Relaxed structures from a DFT study of interstitial Si in SiGe (F-43m); an ordered alloy

They can include metastable forms, forms that only their symmetry keeps from distorting, and reference structures, such as a clean host or a free molecule. Many lattices were held, and may come from another functional. Learned potentials proposed many of the starting structures, and made any amorphous part.

A supercell with the defect (32 Ge and 33 Si atoms), relaxed in r2SCAN:
65
Lattice="-0.0001 0 -11.0936 11.0935 0 0.0001 0 -11.0935 0" pbc="T T T"
Ge 8.326 -8.325 -11.078
Ge 5.549 -5.545 -11.08
Si 2.902 -2.874 -11.036
Ge 11.01 -10.965 -10.948
Si 6.943 -9.705 -9.697
Si 1.421 -9.646 -9.661
Si 4.154 -6.921 -9.703
Si 9.704 -6.94 -9.697
Si 1.344 -4.138 -9.741
Si 6.919 -4.146 -9.702
Si 9.667 -1.409 -9.681
Si 4.131 -1.322 -9.746
Ge 2.76 -11.082 -8.284
Ge 0.007 -8.296 -8.281
Ge 5.546 -8.316 -8.323
Ge 2.75 -5.535 -8.336
Ge 8.314 -5.543 -8.325
Ge 11.087 -2.762 -8.292
Ge 5.528 -2.737 -8.342
Ge 8.302 -0.01 -8.288
Si 4.155 -4.15 -6.969
Si 4.165 -9.701 -6.921
Si 9.706 -9.707 -6.933
Si 1.386 -6.921 -6.921
Si 6.93 -6.93 -6.936
Si 9.701 -4.162 -6.927
Si 1.379 -1.38 -6.909
Si 6.917 -1.384 -6.924
Ge 8.322 -8.327 -5.558
Ge 5.531 -5.534 -5.57
Ge 2.783 -2.783 -5.562
Ge 8.307 -2.778 -5.551
Ge 11.089 -11.089 -5.536
Ge 2.778 -8.313 -5.541
Ge 11.09 -5.559 -5.549
Ge 5.555 0.001 -5.54
Si 1.383 -9.705 -4.158
Si 6.945 -9.7 -4.162
Si 4.169 -6.927 -4.167
Si 9.698 -6.949 -4.169
Si 1.409 -4.195 -4.202
Si 6.923 -4.169 -4.175
Si 4.182 -1.409 -4.189
Si 9.693 -1.381 -4.172
Ge 11.017 -2.906 -2.898
Ge 2.865 -11.06 -2.845
Ge 0.012 -8.315 -2.777
Ge 5.589 -8.288 -2.783
Ge 2.772 -5.559 -2.777
Ge 8.266 -5.61 -2.796
Ge 5.563 -2.772 -2.782
Ge 8.319 -0.012 -2.773
Si 4.207 -9.66 -1.426
Si 9.702 -9.696 -1.415
Si 1.386 -6.937 -1.38
Si 6.928 -6.941 -1.381
Si 4.174 -4.167 -1.417
Si 9.633 -4.236 -1.443
Si 6.937 -1.387 -1.381
Ge 0.533 -2.316 -0.635
Si 2.287 -0.573 -0.631
Ge 5.573 -11.059 -0.018
Ge 2.801 -8.312 -0.011
Ge 11.061 -5.571 -0.018
Ge 8.315 -2.8 -0.016

A supercell with the defect (32 Ge and 33 Si atoms), relaxed in HSE06:
65
Lattice="-0.0001 0 -11.0936 11.0935 0 0.0001 0 -11.0935 0" pbc="T T T"
Ge 8.324 -8.323 -11.08
Ge 5.546 -5.543 -11.081
Si 2.902 -2.875 -11.029
Ge 11.001 -10.957 -10.945
Si 6.94 -9.706 -9.7
Si 1.422 -9.646 -9.661
Si 4.154 -6.924 -9.707
Si 9.705 -6.938 -9.7
Si 1.352 -4.144 -9.734
Si 6.923 -4.146 -9.706
Si 9.666 -1.407 -9.68
Si 4.139 -1.333 -9.737
Ge 2.761 -11.087 -8.289
Ge 0.008 -8.295 -8.282
Ge 5.546 -8.317 -8.324
Ge 2.755 -5.541 -8.333
Ge 8.315 -5.544 -8.326
Ge 11.09 -2.762 -8.297
Ge 5.537 -2.743 -8.337
Ge 8.3 -0.009 -8.287
Si 4.157 -4.152 -6.968
Si 4.163 -9.701 -6.924
Si 9.706 -9.707 -6.935
Si 1.386 -6.922 -6.919
Si 6.93 -6.93 -6.938
Si 9.701 -4.161 -6.93
Si 1.378 -1.38 -6.912
Si 6.917 -1.384 -6.921
Ge 8.323 -8.327 -5.56
Ge 5.532 -5.536 -5.569
Ge 2.784 -2.783 -5.563
Ge 8.309 -2.777 -5.55
Ge 5.552 -11.092 -5.54
Ge 11.089 -11.088 -5.537
Ge 2.777 -8.316 -5.54
Ge 11.089 -5.558 -5.55
Si 1.384 -9.707 -4.157
Si 6.945 -9.7 -4.164
Si 4.169 -6.927 -4.167
Si 9.698 -6.948 -4.171
Si 1.41 -4.194 -4.204
Si 6.923 -4.169 -4.175
Si 4.18 -1.408 -4.187
Si 9.693 -1.381 -4.172
Ge 11.021 -2.903 -2.897
Ge 2.861 -11.065 -2.838
Ge 0.012 -8.314 -2.778
Ge 5.592 -8.287 -2.784
Ge 2.771 -5.559 -2.777
Ge 8.264 -5.612 -2.798
Ge 5.562 -2.772 -2.781
Ge 8.318 -0.012 -2.774
Si 9.633 -4.236 -1.45
Si 4.208 -9.659 -1.433
Si 9.699 -9.693 -1.418
Si 1.386 -6.935 -1.381
Si 6.926 -6.939 -1.38
Si 4.17 -4.164 -1.417
Si 6.935 -1.386 -1.382
Ge 0.524 -2.313 -0.625
Si 2.286 -0.562 -0.614
Ge 5.565 -11.063 -0.018
Ge 2.8 -8.317 -0.015
Ge 11.065 -5.563 -0.019
Ge 8.32 -2.799 -0.02

A supercell with the defect (32 Ge and 33 Si atoms), relaxed in PBEsol:
65
Lattice="-0.0001 0 -11.0936 11.0935 0 0.0001 0 -11.0935 0" pbc="T T T"
Ge 8.327 -8.326 -11.079
Ge 5.549 -5.546 -11.077
Si 2.901 -2.881 -11.057
Ge 11.001 -10.962 -10.949
Si 6.942 -9.704 -9.7
Si 1.424 -9.646 -9.664
Si 4.153 -6.925 -9.706
Si 9.704 -6.938 -9.701
Si 1.349 -4.138 -9.736
Si 6.923 -4.143 -9.707
Si 9.663 -1.408 -9.677
Si 4.124 -1.319 -9.75
Ge 2.755 -11.085 -8.28
Ge 0.008 -8.294 -8.283
Ge 5.546 -8.318 -8.323
Ge 2.751 -5.54 -8.336
Ge 8.313 -5.543 -8.326
Ge 11.089 -2.759 -8.291
Ge 5.527 -2.734 -8.35
Ge 8.297 -0.01 -8.285
Si 4.16 -4.153 -6.977
Si 4.163 -9.701 -6.922
Si 9.706 -9.706 -6.937
Si 1.384 -6.921 -6.916
Si 6.929 -6.93 -6.937
Si 9.701 -4.162 -6.93
Si 1.375 -1.379 -6.903
Si 6.912 -1.384 -6.921
Ge 8.323 -8.326 -5.562
Ge 5.532 -5.534 -5.57
Ge 2.788 -2.787 -5.568
Ge 8.309 -2.778 -5.553
Ge 5.55 -11.092 -5.537
Ge 11.085 -11.084 -5.535
Ge 2.778 -8.318 -5.54
Ge 11.088 -5.555 -5.547
Si 1.385 -9.709 -4.153
Si 6.946 -9.698 -4.165
Si 4.168 -6.928 -4.17
Si 9.697 -6.949 -4.171
Si 1.414 -4.192 -4.205
Si 6.926 -4.168 -4.177
Si 4.179 -1.414 -4.188
Si 9.692 -1.379 -4.172
Ge 11.041 -2.882 -2.892
Ge 2.844 -11.088 -2.831
Ge 0.013 -8.312 -2.778
Ge 5.592 -8.288 -2.786
Ge 2.771 -5.564 -2.779
Ge 8.266 -5.61 -2.797
Ge 5.567 -2.773 -2.782
Ge 8.314 -0.014 -2.774
Si 9.642 -4.226 -1.454
Si 4.2 -9.665 -1.44
Si 9.698 -9.695 -1.422
Si 1.384 -6.935 -1.377
Si 6.928 -6.941 -1.379
Si 4.18 -4.177 -1.427
Si 6.935 -1.386 -1.378
Ge 0.52 -2.326 -0.595
Si 2.317 -0.546 -0.572
Ge 5.567 -11.056 -0.021
Ge 2.803 -8.318 -0.017
Ge 11.062 -5.561 -0.018
Ge 8.323 -2.801 -0.02

A supercell with the defect (32 Ge and 33 Si atoms), relaxed in RPBE:
65
Lattice="-0.0001 0 -11.0936 11.0935 0 0.0001 0 -11.0935 0" pbc="T T T"
Ge 8.325 -8.323 -11.079
Ge 5.547 -5.544 -11.078
Si 2.904 -2.877 -11.048
Ge 10.995 -10.95 -10.949
Si 6.942 -9.705 -9.7
Si 1.429 -9.646 -9.665
Si 4.155 -6.926 -9.706
Si 9.706 -6.937 -9.701
Si 1.358 -4.14 -9.737
Si 6.925 -4.145 -9.707
Si 9.664 -1.409 -9.679
Si 4.129 -1.326 -9.749
Ge 2.758 -11.087 -8.281
Ge 0.01 -8.294 -8.286
Ge 5.546 -8.318 -8.323
Ge 2.753 -5.543 -8.335
Ge 8.314 -5.544 -8.326
Ge 11.092 -2.762 -8.293
Ge 5.531 -2.737 -8.348
Ge 8.297 -0.011 -8.286
Si 4.161 -4.154 -6.977
Si 4.164 -9.701 -6.921
Si 9.706 -9.706 -6.94
Si 1.385 -6.922 -6.916
Si 6.929 -6.93 -6.936
Si 9.701 -4.162 -6.93
Si 1.376 -1.38 -6.904
Si 6.911 -1.385 -6.92
Ge 8.323 -8.327 -5.563
Ge 5.531 -5.535 -5.57
Ge 2.789 -2.787 -5.57
Ge 8.308 -2.778 -5.553
Ge 5.548 -11.092 -5.535
Ge 11.085 -11.083 -5.538
Ge 2.777 -8.318 -5.538
Ge 11.088 -5.555 -5.547
Si 1.383 -9.711 -4.154
Si 6.946 -9.699 -4.165
Si 4.168 -6.928 -4.167
Si 9.697 -6.949 -4.172
Si 1.416 -4.192 -4.206
Si 6.924 -4.169 -4.176
Si 4.176 -1.414 -4.185
Si 9.692 -1.377 -4.175
Ge 11.045 -2.875 -2.9
Ge 0.013 -8.311 -2.78
Ge 5.589 -8.29 -2.786
Ge 2.77 -5.561 -2.776
Ge 8.265 -5.611 -2.798
Ge 5.564 -2.773 -2.781
Ge 2.831 -0.003 -2.829
Ge 8.313 -0.014 -2.775
Si 9.645 -4.225 -1.46
Si 4.196 -9.672 -1.443
Si 9.695 -9.691 -1.426
Si 1.385 -6.935 -1.377
Si 6.925 -6.941 -1.378
Si 4.174 -4.169 -1.419
Si 6.935 -1.387 -1.378
Ge 0.516 -2.325 -0.591
Si 2.315 -0.545 -0.564
Ge 5.567 -11.057 -0.021
Ge 2.806 -8.317 -0.019
Ge 11.063 -5.56 -0.019
Ge 8.322 -2.802 -0.022
